Relaxed point defects in TaWCuAl3 (P63mc)

Each is one defect in a periodic cell, named by the atoms that it adds and removes. Nearby atoms may have rearranged, and its site needn't be the most stable one. Unless it was free, the lattice is the bulk crystal's, which may come from another functional.

One Ta vacancy (Al24Cu8Ta7W8), relaxed in r2SCAN:
47
Lattice="-5.0509 0 7.777 -5.0509 0 -7.777 5.0509 -8.7485 0" pbc="T T T"
Al -3.8 -3.628 -5.867
Al -1.304 -8.008 -5.816
Al -2.531 -5.863 -5.824
Al -5.051 -1.484 -5.848
W 0.001 -5.828 -4.39
W -2.533 -1.45 -4.432
Cu -2.548 -4.369 -3.871
Cu -5.061 0 -3.883
Ta -5.044 -2.907 -3.389
Ta -2.586 -7.255 -3.349
Al -0.017 -7.25 -1.951
Al 1.362 -5.169 -1.928
Al -1.244 -5.108 -1.943
Al -4.013 -5.012 -1.927
Al -2.527 -2.892 -1.939
Al -6.353 -0.733 -1.947
Al -3.775 -0.735 -1.946
Al -1.286 -0.737 -1.943
W -2.509 -7.294 -0.556
W 2.449 -7.372 -0.526
W 0.009 -2.922 -0.55
W -5.018 -2.811 -0.514
Cu -0.019 -8.738 0.02
Cu 5.039 -8.744 0.005
Cu -7.507 -4.411 0.004
Cu -2.528 -4.368 0.012
Al -5.139 -5.771 0.481
Ta 0.003 -5.838 0.524
Ta -7.566 -1.457 0.518
Ta -2.543 -1.449 0.522
Al -3.78 -7.989 1.93
Al -1.306 -8.004 1.948
Al -2.534 -5.856 1.949
Al -1.231 -3.634 1.943
Al 1.276 -8.002 1.963
Al -6.281 -3.625 1.963
Al -3.802 -3.625 1.982
Al -5.055 -1.484 1.974
W 0.008 -5.836 3.326
W -2.522 -1.461 3.354
Cu -0.01 -8.73 3.916
Cu -2.448 -4.409 3.926
Ta -2.543 -7.297 4.393
Ta -5.029 -2.929 4.426
Al -0.196 -7.136 5.847
Al -3.774 -0.739 5.841
Al -2.413 -2.969 5.854

One W vacancy (Al24Cu8Ta8W7), relaxed in r2SCAN:
47
Lattice="-5.0509 0 7.777 -5.0509 0 -7.777 5.0509 -8.7485 0" pbc="T T T"
Al -1.299 -8.019 -5.832
Al -2.537 -5.866 -5.83
Al -3.816 -3.634 -5.812
Al -5.051 -1.488 -5.801
Al 0 -5.955 -4.36
W -2.517 -1.452 -4.429
Cu 0 -8.698 -3.869
Cu -2.539 -4.372 -3.865
Ta -2.618 -7.325 -3.373
Ta -5.051 -2.88 -3.345
Al -1.236 -5.329 -1.936
Al 1.235 -5.329 -1.936
Al -3.816 -5.111 -1.933
Al -2.536 -2.89 -1.94
Al -1.288 -0.759 -1.946
Al -6.324 -0.594 -1.935
Al -3.779 -0.594 -1.935
W -2.558 -7.287 -0.52
W 2.558 -7.287 -0.52
W 0 -2.957 -0.535
W -5.051 -2.886 -0.541
Cu 0 -8.677 -0.016
Cu -2.513 -4.375 0.01
Cu 2.513 -4.375 0.01
Cu 0 -0.031 0.017
Ta -5.051 -5.841 0.49
Ta 0 -5.841 0.517
Ta -7.572 -1.459 0.512
Ta -2.531 -1.459 0.512
Al -3.753 -8.019 1.945
Al -1.286 -8.009 1.922
Al 1.285 -8.009 1.922
Al -2.515 -5.866 1.947
Al -6.292 -3.629 1.944
Al -3.811 -3.629 1.944
Al -5.051 -1.486 1.918
Al -1.235 -3.634 1.965
W 0 -5.854 3.344
W -2.535 -1.452 3.348
Cu -2.513 -4.372 3.912
Cu -5.051 -0.021 3.887
Ta -2.434 -7.325 4.404
Ta -5.051 -2.91 4.426
Al 0 -7.269 5.85
Al -1.236 -5.111 5.844
Al -2.515 -2.89 5.837
Al -3.763 -0.759 5.831

One Cu vacancy (Al24Cu7Ta8W8), relaxed in r2SCAN:
47
Lattice="-5.0509 0 7.777 -5.0509 0 -7.777 5.0509 -8.7485 0" pbc="T T T"
Cu -2.526 -4.373 -7.763
Al -1.275 -8.015 -5.973
Al -5.051 -1.469 -5.971
Al -2.522 -5.867 -5.822
Al -3.815 -3.625 -5.819
W 0 -5.836 -4.435
W -2.514 -1.448 -4.413
Cu -2.528 -4.373 -3.874
Cu -5.051 0.001 -3.949
Ta -2.522 -7.303 -3.381
Ta -5.051 -2.896 -3.388
Al 0 -7.265 -1.971
Al -6.342 -0.736 -1.964
Al -3.76 -0.736 -1.964
Al -3.816 -5.122 -1.948
Al -1.238 -5.118 -1.949
Al 1.238 -5.118 -1.949
Al -2.523 -2.878 -1.944
Al -1.275 -0.728 -1.792
W -2.476 -7.268 -0.537
W 2.476 -7.268 -0.537
W 0 -2.968 -0.535
W -5.051 -2.909 -0.525
Cu 0 -8.746 0.013
Cu -2.525 -4.373 0.014
Ta -5.051 -5.771 0.521
Ta 0 -5.84 0.512
Ta -7.517 -1.484 0.525
Ta -2.584 -1.484 0.525
Al -3.776 -8.015 1.804
Al -1.289 -8.009 1.973
Al 1.289 -8.009 1.973
Al -2.529 -5.867 1.955
Al -6.288 -3.63 1.967
Al -3.814 -3.63 1.967
Al -1.235 -3.625 1.958
Al -5.051 -1.48 1.982
W 0 -5.847 3.366
W -2.537 -1.448 3.364
Cu -2.523 -4.373 3.903
Cu 0 -8.746 3.975
Ta -2.529 -7.303 4.396
Ta -5.051 -2.896 4.425
Al -1.235 -5.122 5.829
Al -2.528 -2.878 5.833
Al 0 -7.276 5.975
Al -3.776 -0.728 5.985

One Al vacancy (Al23Cu8Ta8W8), relaxed in r2SCAN:
47
Lattice="-5.0509 0 7.777 -5.0509 0 -7.777 5.0509 -8.7485 0" pbc="T T T"
Cu -2.525 -4.373 -7.771
Al -1.286 -8.009 -5.83
Al -2.516 -5.871 -5.835
Al -3.812 -3.634 -5.828
Al -5.052 -1.48 -5.832
W 0.02 -5.847 -4.434
W -2.56 -1.509 -4.394
Cu 0.015 -8.739 -3.883
Cu -2.517 -4.376 -3.874
Ta -2.535 -7.283 -3.377
Ta -5.045 -2.913 -3.368
Al 1.243 -5.122 -1.953
Al -0.005 -7.26 -1.936
Al -3.809 -5.117 -1.934
Al -1.232 -5.113 -1.947
Al -2.529 -2.884 -1.921
Al -6.352 -0.732 -1.942
Al -3.78 -0.74 -1.906
Al -1.3 -0.739 -1.934
W -2.54 -7.282 -0.58
W 2.519 -7.287 -0.543
W -5.065 -2.909 -0.538
W 0.004 -2.917 -0.542
Cu -5.036 -8.741 0.017
Cu -0.083 -8.704 0.037
Cu -2.525 -4.392 0.024
Ta -5.013 -5.859 0.53
Ta 0.019 -5.814 0.499
Ta -7.589 -1.49 0.492
Ta -2.551 -1.444 0.533
Al -3.547 -8.107 1.937
Al -2.333 -6 1.937
Al -6.279 -3.637 1.943
Al -3.813 -3.631 1.949
Al -1.245 -3.634 1.946
Al 1.159 -7.951 1.957
Al -5.17 -1.403 1.956
W -2.537 -1.451 3.344
W 0.025 -5.783 3.373
Cu -0.079 -8.709 3.879
Cu -2.525 -4.396 3.886
Ta -2.518 -7.295 4.416
Ta -5.067 -2.907 4.403
Al -0.003 -7.258 5.828
Al -1.232 -5.113 5.849
Al -2.53 -2.884 5.814
Al -3.779 -0.74 5.803
